Relaxed surfaces of PSb2I3GeTe (R3m)

Miller indices refer to the conventional cell with roughly a = 4.2 Å, c = 51.6 Å. A slab's termination, or an adsorbate's site, needn't be the most stable one. Unless it was free, the lattice is the bulk crystal's, which may come from another functional.

A (0001) slab (1 Ge, 3 I, 1 P, 2 Sb and 1 Te atoms), relaxed in r2SCAN+rVV10 with the first 2 atoms held:
8
Lattice="4.1461 0 0 -2.0731 3.5906 0 0 0 28.1753" pbc="T T F"
Sb 0 0 11.985
I 2.073 1.197 14.123
Te 0 0 7.138
Sb 2.073 1.197 8.865
P 0 2.394 10.619
I 0 2.394 17.487
Ge 0 0 19.27
I 2.073 1.197 21.054

A (11-20) slab (6 Ge, 18 I, 6 P, 12 Sb and 6 Te atoms), relaxed in r2SCAN+rVV10 with the first 16 atoms held:
48
Lattice="7.1813 0 0 2.3938 17.2147 0 0 0 24.6453" pbc="T T F"
P 7.181 0.014 11.286
Sb 4.788 1.382 11.286
I 2.394 3.521 11.286
I 7.181 6.866 11.286
Ge 4.788 8.631 11.286
I 2.394 10.433 11.286
Te 7.181 13.752 11.286
Sb 4.788 15.487 11.286
P 3.591 0.014 13.359
Sb 1.197 1.382 13.359
I 5.984 3.521 13.359
I 3.591 6.866 13.359
Ge 8.378 8.631 13.359
I 5.984 10.433 13.359
Te 3.591 13.752 13.359
Sb 8.378 15.487 13.359
I 2.091 3.328 6.862
I 7.184 6.986 7.013
I 2.321 10.442 7.025
Te 7.374 13.885 7.011
Sb 5.021 1.375 7.215
Ge 4.83 8.646 7.179
Sb 5.127 15.469 7.207
P 7.154 0.009 7.259
Sb 1.265 1.456 8.939
I 5.755 3.55 8.908
Ge 1.213 8.722 8.913
P 3.581 0.043 8.992
I 3.628 6.932 8.984
I 5.901 10.416 9.025
Te 3.707 13.813 9.027
Sb 8.581 15.544 9.015
I 2.311 10.416 15.62
Te 7.297 13.813 15.618
Sb 4.99 15.544 15.63
P 7.172 0.043 15.653
Sb 4.855 1.456 15.706
I 2.164 3.55 15.738
I 7.219 6.932 15.661
Ge 4.803 8.722 15.733
P 3.564 0.009 17.387
Sb 1.43 1.375 17.43
Sb 8.718 15.469 17.438
Ge 1.24 8.646 17.466
I 3.594 6.986 17.632
I 5.912 10.442 17.621
Te 3.784 13.885 17.634
I 5.682 3.328 17.784

A (01-18) slab (8 Ge, 24 I, 8 P, 16 Sb and 8 Te atoms), relaxed in r2SCAN+rVV10 with the first 18 atoms held:
64
Lattice="8.2922 0 0 0 19.6984 0 0 0 26.8316" pbc="T T F"
Te 0 8.527 11.061
Te 4.146 8.527 11.061
Sb 0 12.761 13.416
Sb 4.146 12.761 13.416
I 2.073 15.212 13.409
I 6.219 15.212 13.409
I 0 3.299 13.631
I 4.146 3.299 13.631
Ge 2.073 1.143 13.802
Ge 6.219 1.143 13.802
P 2.073 10.984 13.797
P 6.219 10.984 13.797
Sb 0 8.88 13.996
Sb 4.146 8.88 13.996
I 0 18.718 13.99
I 4.146 18.718 13.99
Te 2.073 6.782 14.199
Te 6.219 6.782 14.199
I 0 6.842 7.198
I 4.146 6.812 7.205
Sb 0 16.184 7.449
Ge 2.075 4.858 7.549
Ge 6.217 4.858 7.549
P 1.905 14.507 7.591
P 6.387 14.507 7.591
I 0 2.513 7.686
I 4.146 2.544 7.687
Sb 4.146 12.193 7.775
Te 2.066 10.242 7.912
Te 6.226 10.242 7.912
Sb 0 12.684 7.866
I 4.146 16.961 9.961
Sb 2.151 14.58 10.134
Sb 6.141 14.58 10.134
I 0 17.194 10.139
I 2.063 5.078 10.319
I 6.229 5.078 10.319
P 4.146 12.822 10.282
Ge 0 2.795 10.53
P 0 12.709 10.536
Ge 4.146 2.81 10.553
Sb 1.982 10.572 10.748
Sb 6.31 10.572 10.748
I 2.094 0.752 10.753
I 6.198 0.752 10.753
I 4.146 13.516 16.23
Sb 1.971 10.916 16.456
Sb 6.321 10.916 16.456
I 0 13.5 16.465
P 0 9.227 16.633
I 2.073 1.499 16.661
I 6.219 1.499 16.661
P 4.146 9.285 16.756
Ge 0 18.868 16.807
Ge 4.146 18.884 16.796
Sb 2.056 6.844 17.073
Sb 6.236 6.844 17.073
I 2.071 16.937 17.154
I 6.221 16.937 17.154
Te 0 4.945 17.449
Te 4.146 4.96 17.426
Sb 4.146 8.879 19.267
I 2.036 10.523 20.023
I 6.256 10.523 20.023

A (0 1 -1 11) slab (4 Ge, 12 I, 4 P, 8 Sb and 4 Te atoms), relaxed in r2SCAN+rVV10 with the first 16 atoms held:
32
Lattice="4.1461 0 0 2.0731 21.6721 0 0 0 24.6067" pbc="T T F"
I 2.073 3.273 9.992
Ge 4.146 5.402 10.114
I 2.073 7.56 10.257
Te 4.146 10.924 11.323
Sb 2.073 13.029 11.426
Sb 2.073 16.953 11.414
P 4.146 15.14 11.534
I 4.146 19.379 11.762
I 4.146 1.092 12.844
Ge 2.073 3.221 12.966
I 4.146 5.378 13.109
Te 2.073 8.742 14.175
Sb 4.146 10.847 14.278
Sb 4.146 14.772 14.266
P 2.073 12.959 14.386
I 2.073 17.198 14.615
I 4.146 5.559 7.188
I 4.146 9.835 7.407
Ge 2.073 7.812 7.451
Te 2.073 13.205 8.454
Sb 4.146 15.23 8.822
P 2.073 17.371 8.869
Sb 4.146 19.148 8.888
I 2.073 21.532 8.886
Ge 4.146 0.835 15.643
I 4.146 20.508 15.616
I 2.073 3.122 15.888
P 4.146 10.82 16.929
Sb 2.073 8.415 17.037
Sb 2.073 12.439 17.026
Te 4.146 6.485 17.068
I 4.146 15.117 17.239
